Relaxed structures from a DFT study of Ta on Co's site at the prismatic ⟨a⟩ edge dislocation in Co (P63/mmc)

They can include metastable forms and reference structures, such as a clean host or a free molecule. Learned potentials proposed many of the starting structures, and made any amorphous part.

The defect in the dipole's cell (Co647Ta, net moment 1068 μB), relaxed in RPBE with the first 414 atoms held:
648
Lattice="34.2018 0 0 1.196 26.1624 0 0 0 8.156" pbc="T T T"
Co 23.13 1.136 0.001
Co 25.724 1.114 0.001
Co 20.522 1.218 0.001
Co 28.325 1.156 0.001
Co 30.947 1.248 0.001
Co 17.907 1.325 0.001
Co 15.282 1.448 0.001
Co 33.582 1.363 0.001
Co 2.027 1.491 0.001
Co 4.681 1.609 0.001
Co 12.645 1.569 0.001
Co 7.336 1.68 0.001
Co 10.004 1.654 0.001
Co 21.863 3.33 0.001
Co 24.433 3.286 0.001
Co 27.003 3.29 0.001
Co 29.584 3.343 0.001
Co 19.279 3.416 0.001
Co 32.184 3.433 0.001
Co 0.604 3.548 0.001
Co 16.681 3.523 0.001
Co 14.055 3.643 0.001
Co 3.256 3.677 0.001
Co 5.948 3.788 0.001
Co 8.689 3.794 0.001
Co 11.393 3.764 0.001
Co 20.625 5.539 0.001
Co 23.17 5.476 0.001
Co 25.712 5.454 0
Co 28.258 5.478 0
Co 30.814 5.542 0
Co 18.069 5.632 0.001
Co 33.387 5.639 0
Co 15.489 5.74 0.001
Co 1.791 5.756 0
Co 4.462 5.893 0
Co 12.86 5.859 0.001
Co 7.307 5.96 0.001
Co 10.089 5.976 0.001
Co 16.964 7.889 0.001
Co 34.456 7.896 0.001
Co 14.511 8.026 0.001
Co 2.693 8.055 0.001
Co 12.108 8.194 0.001
Co 5.075 8.252 0.001
Co 7.418 8.374 0.002
Co 9.756 8.363 0.001
Co 1.332 10.203 0.001
Co 15.864 10.191 0.001
Co 13.442 10.341 0.001
Co 3.75 10.373 0.001
Co 6.172 10.517 0.001
Co 11.025 10.488 0.001
Co 8.597 10.565 0.001
Co 2.466 12.515 0.001
Co 14.72 12.501 0.001
Co 4.905 12.645 0.001
Co 12.286 12.629 0.001
Co 7.365 12.718 0.001
Co 9.833 12.71 0.001
Co 3.648 14.791 0.001
Co 13.531 14.785 0.001
Co 6.114 14.875 0.001
Co 8.594 14.902 0.001
Co 11.071 14.87 0.001
Co 2.369 16.935 0.001
Co 14.794 16.94 0.001
Co 4.845 17.024 0.001
Co 12.322 17.026 0.001
Co 7.337 17.072 0.001
Co 9.833 17.072 0.001
Co 1.031 19.062 0.001
Co 16.109 19.079 0.001
Co 3.535 19.158 0.001
Co 6.054 19.223 0.001
Co 8.577 19.248 0.001
Co 11.097 19.229 0.001
Co 13.61 19.169 0.001
Co 2.163 21.256 0.001
Co 4.732 21.344 0.001
Co 14.95 21.284 0.001
Co 7.291 21.399 0.001
Co 9.845 21.406 0.001
Co 12.396 21.365 0.001
Co 18.925 23.246 0.001
Co 32.335 23.191 0.001
Co 34.966 23.315 0.001
Co 3.377 23.429 0.001
Co 16.319 23.366 0.001
Co 5.975 23.517 0.001
Co 11.141 23.542 0.001
Co 13.726 23.47 0.001
Co 8.561 23.56 0.001
Co 30.901 25.236 0.001
Co 20.338 25.301 0.001
Co 17.711 25.425 0.001
Co 33.546 25.354 0.001
Co 1.986 25.481 0.001
Co 15.089 25.548 0.001
Co 4.62 25.599 0.001
Co 12.473 25.646 0.001
Co 7.243 25.683 0.001
Co 9.857 25.705 0.001
Co 21.805 0.52 2.04
Co 24.421 0.459 2.04
Co 27.035 0.479 2.04
Co 19.189 0.621 2.04
Co 29.657 0.562 2.04
Co 16.566 0.744 2.04
Co 32.291 0.679 2.04
Co 0.731 0.806 2.04
Co 3.376 0.924 2.04
Co 13.939 0.867 2.04
Co 6.025 1.021 2.04
Co 8.662 1.047 2.04
Co 11.309 0.97 2.04
Co 23.138 2.623 2.04
Co 25.718 2.604 2.04
Co 28.304 2.644 2.04
Co 20.552 2.698 2.04
Co 30.901 2.732 2.04
Co 17.96 2.802 2.04
Co 33.513 2.845 2.04
Co 15.352 2.922 2.04
Co 1.942 2.969 2.04
Co 12.724 3.042 2.04
Co 4.597 3.087 2.04
Co 10.064 3.137 2.04
Co 7.308 3.195 2.04
Co 21.884 4.802 2.04
Co 24.435 4.759 2.039
Co 26.988 4.764 2.04
Co 29.547 4.817 2.04
Co 19.329 4.884 2.04
Co 32.116 4.905 2.04
Co 0.498 5.011 2.04
Co 16.766 4.986 2.04
Co 3.113 5.12 2.04
Co 14.178 5.092 2.04
Co 5.794 5.2 2.04
Co 8.76 5.176 2.04
Co 11.54 5.184 2.04
Co 18.172 7.089 2.04
Co 33.251 7.098 2.04
Co 1.523 7.213 2.04
Co 15.695 7.195 2.04
Co 3.937 7.349 2.04
Co 13.263 7.314 2.04
Co 10.896 7.438 2.04
Co 6.281 7.463 2.041
Co 8.582 7.479 2.041
Co 17.037 9.339 2.04
Co 34.367 9.346 2.04
Co 2.593 9.495 2.04
Co 14.605 9.47 2.04
Co 12.192 9.616 2.04
Co 5.001 9.655 2.04
Co 9.791 9.741 2.04
Co 7.399 9.761 2.041
Co 1.31 11.644 2.04
Co 15.879 11.634 2.04
Co 3.734 11.798 2.04
Co 13.454 11.774 2.04
Co 6.161 11.919 2.04
Co 11.028 11.897 2.04
Co 8.596 11.958 2.04
Co 14.705 13.942 2.04
Co 2.472 13.952 2.04
Co 4.911 14.076 2.04
Co 7.362 14.142 2.04
Co 9.819 14.136 2.04
Co 12.267 14.062 2.04
Co 3.635 16.233 2.04
Co 13.528 16.227 2.04
Co 6.105 16.314 2.04
Co 8.584 16.34 2.04
Co 11.061 16.309 2.04
Co 2.308 18.386 2.04
Co 14.834 18.39 2.04
Co 4.811 18.475 2.04
Co 7.321 18.523 2.04
Co 9.83 18.522 2.04
Co 12.336 18.475 2.04
Co 16.21 20.536 2.04
Co 35.093 20.521 2.04
Co 3.465 20.619 2.04
Co 13.654 20.628 2.04
Co 6.022 20.685 2.04
Co 8.568 20.71 2.04
Co 11.11 20.689 2.04
Co 17.597 22.646 2.04
Co 33.674 22.612 2.04
Co 2.094 22.727 2.04
Co 4.695 22.818 2.04
Co 12.416 22.836 2.04
Co 14.999 22.752 2.04
Co 7.276 22.873 2.04
Co 9.846 22.879 2.04
Co 18.995 24.721 2.04
Co 32.25 24.669 2.04
Co 16.37 24.843 2.04
Co 34.897 24.797 2.04
Co 3.33 24.912 2.04
Co 5.953 25.005 2.04
Co 8.555 25.049 2.04
Co 11.148 25.03 2.04
Co 13.756 24.95 2.04
Co 23.13 1.136 4.079
Co 25.724 1.114 4.079
Co 20.522 1.218 4.079
Co 28.325 1.156 4.079
Co 30.947 1.248 4.079
Co 17.907 1.325 4.079
Co 15.282 1.448 4.079
Co 33.582 1.363 4.079
Co 2.027 1.491 4.079
Co 4.681 1.609 4.079
Co 12.645 1.569 4.079
Co 7.336 1.68 4.079
Co 10.004 1.654 4.079
Co 21.863 3.33 4.079
Co 24.433 3.286 4.079
Co 27.003 3.29 4.079
Co 29.584 3.343 4.079
Co 19.279 3.416 4.079
Co 32.184 3.433 4.079
Co 0.604 3.548 4.078
Co 16.681 3.523 4.079
Co 14.055 3.643 4.079
Co 3.256 3.677 4.079
Co 5.948 3.788 4.079
Co 8.689 3.794 4.079
Co 11.393 3.764 4.079
Co 20.625 5.539 4.079
Co 23.17 5.476 4.079
Co 25.712 5.454 4.078
Co 28.258 5.478 4.078
Co 30.814 5.542 4.078
Co 18.069 5.632 4.079
Co 33.387 5.639 4.078
Co 15.489 5.74 4.079
Co 1.791 5.756 4.078
Co 4.462 5.893 4.078
Co 12.86 5.859 4.079
Co 7.307 5.96 4.079
Co 10.089 5.976 4.079
Co 16.964 7.889 4.079
Co 34.456 7.897 4.079
Co 14.511 8.026 4.079
Co 2.693 8.055 4.079
Co 12.108 8.194 4.079
Co 5.075 8.252 4.079
Co 7.418 8.374 4.08
Co 9.756 8.363 4.079
Co 1.332 10.203 4.079
Co 15.864 10.191 4.079
Co 13.442 10.341 4.079
Co 3.75 10.373 4.079
Co 6.172 10.517 4.079
Co 11.025 10.488 4.079
Co 8.597 10.565 4.079
Co 2.466 12.515 4.079
Co 14.72 12.501 4.079
Co 4.905 12.645 4.079
Co 12.286 12.629 4.079
Co 7.365 12.718 4.079
Co 9.833 12.71 4.079
Co 3.648 14.791 4.079
Co 13.531 14.785 4.079
Co 6.114 14.875 4.079
Co 8.594 14.902 4.079
Co 11.071 14.87 4.079
Co 2.369 16.935 4.079
Co 14.794 16.94 4.079
Co 4.845 17.024 4.079
Co 12.322 17.026 4.079
Co 7.337 17.072 4.079
Co 9.833 17.072 4.079
Co 1.031 19.062 4.079
Co 16.109 19.079 4.079
Co 3.535 19.158 4.079
Co 6.054 19.223 4.079
Co 8.577 19.248 4.079
Co 11.097 19.229 4.079
Co 13.61 19.169 4.079
Co 2.163 21.256 4.079
Co 4.732 21.344 4.079
Co 14.95 21.284 4.079
Co 7.291 21.399 4.079
Co 9.845 21.406 4.079
Co 12.396 21.365 4.079
Co 18.925 23.246 4.079
Co 32.335 23.191 4.079
Co 34.966 23.315 4.079
Co 3.377 23.429 4.079
Co 16.319 23.366 4.079
Co 5.975 23.517 4.079
Co 11.141 23.542 4.079
Co 13.726 23.47 4.079
Co 8.561 23.56 4.079
Co 30.901 25.236 4.079
Co 20.338 25.301 4.079
Co 17.711 25.425 4.079
Co 33.546 25.354 4.079
Co 1.986 25.481 4.079
Co 15.089 25.548 4.079
Co 4.62 25.599 4.079
Co 12.473 25.646 4.079
Co 7.243 25.683 4.079
Co 9.857 25.705 4.079
Co 21.805 0.52 6.118
Co 24.421 0.459 6.118
Co 27.035 0.479 6.118
Co 19.189 0.621 6.118
Co 29.657 0.562 6.118
Co 16.566 0.744 6.118
Co 32.291 0.679 6.118
Co 0.731 0.806 6.118
Co 3.376 0.924 6.118
Co 13.939 0.867 6.118
Co 6.025 1.021 6.118
Co 8.662 1.047 6.118
Co 11.309 0.97 6.118
Co 23.138 2.623 6.118
Co 25.718 2.604 6.118
Co 28.304 2.644 6.118
Co 20.552 2.698 6.118
Co 30.901 2.732 6.118
Co 17.96 2.802 6.118
Co 33.513 2.845 6.118
Co 15.352 2.922 6.118
Co 1.942 2.969 6.118
Co 12.724 3.042 6.118
Co 4.597 3.087 6.118
Co 10.064 3.137 6.118
Co 7.308 3.195 6.118
Co 21.884 4.802 6.118
Co 24.435 4.759 6.117
Co 26.988 4.764 6.118
Co 29.547 4.817 6.118
Co 19.329 4.884 6.118
Co 32.116 4.905 6.118
Co 0.498 5.011 6.118
Co 16.766 4.986 6.118
Co 3.113 5.12 6.118
Co 14.178 5.092 6.118
Co 5.794 5.2 6.118
Co 8.76 5.176 6.118
Co 11.54 5.184 6.118
Co 18.172 7.089 6.118
Co 33.251 7.098 6.118
Co 1.523 7.213 6.118
Co 15.695 7.195 6.118
Co 3.937 7.349 6.118
Co 13.263 7.314 6.118
Co 10.896 7.438 6.118
Co 6.281 7.463 6.119
Co 8.582 7.479 6.119
Co 17.037 9.339 6.118
Co 34.367 9.346 6.118
Co 2.593 9.495 6.118
Co 14.605 9.47 6.118
Co 12.192 9.616 6.118
Co 5.001 9.655 6.118
Co 9.791 9.741 6.118
Co 7.399 9.761 6.119
Co 1.31 11.644 6.118
Co 15.879 11.634 6.118
Co 3.734 11.798 6.118
Co 13.454 11.774 6.118
Co 6.161 11.919 6.118
Co 11.028 11.897 6.118
Co 8.596 11.958 6.118
Co 14.705 13.942 6.118
Co 2.472 13.952 6.118
Co 4.911 14.076 6.118
Co 7.362 14.142 6.118
Co 9.819 14.136 6.118
Co 12.267 14.062 6.118
Co 3.635 16.233 6.118
Co 13.528 16.227 6.118
Co 6.105 16.314 6.118
Co 8.584 16.34 6.118
Co 11.061 16.309 6.118
Co 2.308 18.386 6.118
Co 14.834 18.39 6.118
Co 4.811 18.475 6.118
Co 7.321 18.523 6.118
Co 9.83 18.522 6.118
Co 12.336 18.475 6.118
Co 16.21 20.536 6.118
Co 35.093 20.521 6.118
Co 3.465 20.619 6.118
Co 13.654 20.628 6.118
Co 6.022 20.685 6.118
Co 8.568 20.71 6.118
Co 11.11 20.689 6.118
Co 17.597 22.646 6.118
Co 33.674 22.612 6.118
Co 2.094 22.727 6.118
Co 4.695 22.818 6.118
Co 12.416 22.836 6.118
Co 14.999 22.752 6.118
Co 7.276 22.873 6.118
Co 9.846 22.879 6.118
Co 18.995 24.721 6.118
Co 32.25 24.669 6.118
Co 16.37 24.843 6.118
Co 34.897 24.797 6.118
Co 3.33 24.912 6.118
Co 5.953 25.005 6.118
Co 8.555 25.049 6.118
Co 11.148 25.03 6.118
Co 13.756 24.95 6.118
Co 24.449 7.635 0
Co 26.961 7.633 0
Co 21.943 7.687 0
Co 29.473 7.681 0
Co 19.447 7.779 0.001
Co 31.974 7.773 0
Co 23.218 9.845 0
Co 28.18 9.834 0
Co 20.755 9.943 0.001
Co 30.647 9.926 0.001
Co 33.101 10.049 0
Co 18.301 10.057 0.001
Co 22.021 12.111 0
Co 19.58 12.229 0.001
Co 31.811 12.203 0.001
Co 17.148 12.363 0.001
Co 34.24 12.357 0
Co 23.275 14.286 0.021
Co 28.108 14.25 0.02
Co 20.836 14.4 -0.001
Co 18.406 14.535 0.001
Co 32.974 14.512 0.001
Co 1.203 14.664 0.001
Co 15.974 14.667 0.001
Co 19.669 16.703 -0.001
Co 31.705 16.663 -0.001
Co 17.242 16.83 0
Co 34.125 16.813 0
Co 25.719 18.677 0.043
Co 32.77 18.948 -0.001
Co 18.583 18.975 0
Co 22.715 21.001 0.001
Co 28.491 20.979 0
Co 31.166 21.042 0.001
Co 20.092 21.079 0.001
Co 17.51 21.184 0.001
Co 33.782 21.151 0.001
Co 24.201 23.037 0.001
Co 26.954 22.955 0.002
Co 21.542 23.136 0
Co 29.683 23.08 0
Co 25.615 25.117 0.001
Co 28.248 25.137 0.001
Co 22.964 25.201 0.001
Co 23.181 6.932 2.04
Co 25.703 6.91 2.039
Co 28.229 6.935 2.039
Co 20.668 6.995 2.04
Co 30.748 7 2.039
Co 21.952 9.13 2.04
Co 24.445 9.079 2.039
Co 26.946 9.077 2.039
Co 29.444 9.125 2.039
Co 19.486 9.227 2.04
Co 31.916 9.222 2.04
Co 25.688 11.235 2.039
Co 23.201 11.27 2.04
Co 28.179 11.26 2.039
Co 20.748 11.38 2.04
Co 30.64 11.362 2.039
Co 18.308 11.501 2.04
Co 33.084 11.49 2.04
Co 24.419 13.381 2.039
Co 26.95 13.371 2.04
Co 21.985 13.537 2.04
Co 29.393 13.506 2.039
Co 31.828 13.638 2.04
Co 19.557 13.667 2.04
Co 17.133 13.806 2.04
Co 34.25 13.797 2.04
Ta 25.687 15.581 2.04
Co 23.191 15.704 2.04
Co 28.184 15.655 2.039
Co 20.81 15.835 2.04
Co 30.571 15.781 2.039
Co 18.406 15.98 2.04
Co 32.97 15.953 2.04
Co 1.19 16.107 2.04
Co 15.976 16.112 2.04
Co 24.511 17.873 2.039
Co 26.913 17.853 2.04
Co 29.247 17.9 2.039
Co 22.162 17.987 2.04
Co 19.761 18.148 2.04
Co 31.614 18.102 2.04
Co 17.314 18.28 2.04
Co 34.038 18.262 2.04
Co 24.153 20.238 2.04
Co 21.404 20.317 2.04
Co 26.947 20.259 2.038
Co 29.807 20.265 2.04
Co 18.784 20.431 2.04
Co 32.487 20.405 2.04
Co 22.866 22.423 2.04
Co 25.57 22.381 2.04
Co 28.332 22.387 2.04
Co 20.216 22.529 2.04
Co 31.021 22.483 2.04
Co 24.268 24.521 2.04
Co 26.938 24.484 2.04
Co 21.626 24.606 2.04
Co 29.598 24.557 2.04
Co 25.719 18.677 4.036
Co 24.449 7.635 4.079
Co 26.961 7.633 4.079
Co 21.943 7.687 4.079
Co 29.473 7.681 4.079
Co 19.447 7.779 4.079
Co 31.974 7.773 4.079
Co 23.218 9.845 4.079
Co 25.698 9.809 4.08
Co 28.18 9.834 4.079
Co 20.755 9.943 4.079
Co 30.647 9.926 4.079
Co 33.101 10.049 4.079
Co 18.301 10.057 4.079
Co 24.461 12.004 4.081
Co 26.924 11.995 4.08
Co 22.021 12.111 4.08
Co 29.369 12.084 4.08
Co 19.58 12.229 4.079
Co 31.81 12.203 4.078
Co 17.148 12.363 4.079
Co 34.24 12.357 4.079
Co 25.691 14.151 4.144
Co 23.275 14.286 4.058
Co 28.108 14.25 4.058
Co 20.836 14.4 4.081
Co 30.548 14.358 4.08
Co 18.406 14.535 4.079
Co 32.974 14.512 4.079
Co 1.203 14.664 4.079
Co 15.974 14.667 4.079
Co 26.917 16.432 4.135
Co 24.471 16.465 4.136
Co 29.304 16.505 4.079
Co 22.077 16.566 4.08
Co 19.669 16.703 4.08
Co 31.705 16.663 4.08
Co 17.242 16.83 4.08
Co 34.125 16.813 4.08
Co 28.028 18.72 4.083
Co 23.391 18.759 4.083
Co 30.366 18.809 4.08
Co 21.016 18.859 4.081
Co 32.77 18.948 4.08
Co 18.583 18.975 4.08
Co 22.714 21.001 4.079
Co 25.469 20.979 4.086
Co 28.491 20.979 4.08
Co 31.166 21.042 4.079
Co 20.092 21.079 4.079
Co 17.51 21.184 4.079
Co 33.782 21.151 4.079
Co 24.201 23.037 4.079
Co 26.954 22.956 4.078
Co 21.542 23.136 4.08
Co 29.683 23.08 4.08
Co 25.615 25.117 4.079
Co 28.248 25.137 4.079
Co 22.964 25.201 4.079
Co 23.181 6.934 6.118
Co 25.703 6.913 6.117
Co 28.228 6.937 6.117
Co 20.669 6.997 6.118
Co 30.747 7.001 6.117
Co 21.955 9.136 6.118
Co 24.446 9.087 6.117
Co 26.945 9.085 6.117
Co 29.441 9.131 6.117
Co 19.488 9.229 6.118
Co 31.914 9.224 6.118
Co 23.206 11.287 6.118
Co 25.688 11.257 6.117
Co 28.174 11.275 6.117
Co 20.752 11.385 6.118
Co 30.637 11.366 6.118
Co 18.31 11.502 6.118
Co 33.082 11.491 6.118
Co 24.429 13.442 6.117
Co 26.94 13.428 6.118
Co 21.998 13.544 6.118
Co 29.38 13.513 6.117
Co 31.821 13.64 6.118
Co 19.564 13.669 6.118
Co 17.136 13.807 6.118
Co 34.247 13.798 6.118
Co 25.689 15.607 6.117
Co 28.13 15.635 6.117
Co 23.248 15.68 6.117
Co 20.836 15.832 6.118
Co 30.547 15.78 6.117
Co 18.415 15.979 6.118
Co 32.96 15.953 6.118
Co 1.186 16.107 6.118
Co 15.98 16.112 6.118
Co 26.873 17.824 6.117
Co 24.549 17.851 6.117
Co 29.222 17.894 6.117
Co 22.184 17.979 6.118
Co 19.774 18.146 6.118
Co 31.6 18.1 6.118
Co 17.318 18.28 6.118
Co 34.033 18.261 6.118
Co 24.144 20.219 6.118
Co 26.956 20.23 6.117
Co 21.408 20.31 6.118
Co 29.806 20.259 6.118
Co 18.786 20.429 6.118
Co 32.485 20.404 6.118
Co 22.868 22.42 6.118
Co 25.573 22.378 6.118
Co 28.328 22.382 6.118
Co 20.217 22.527 6.118
Co 31.019 22.481 6.118
Co 24.269 24.519 6.118
Co 26.938 24.482 6.118
Co 21.627 24.605 6.118
Co 29.597 24.555 6.118
Co 25.691 14.151 8.09
Co 26.917 16.432 8.099
Co 24.47 16.465 8.099
Co 28.028 18.72 8.15
Co 25.469 20.979 8.15
Co 25.698 9.809 8.154
Co 24.461 12.004 8.154
Co 26.924 11.995 8.154
Co 29.369 12.084 8.155
Co 30.548 14.358 8.155
Co 29.305 16.505 8.155
Co 22.077 16.566 8.155
Co 23.391 18.759 8.153
Co 30.366 18.809 8.155
Co 21.016 18.859 8.155
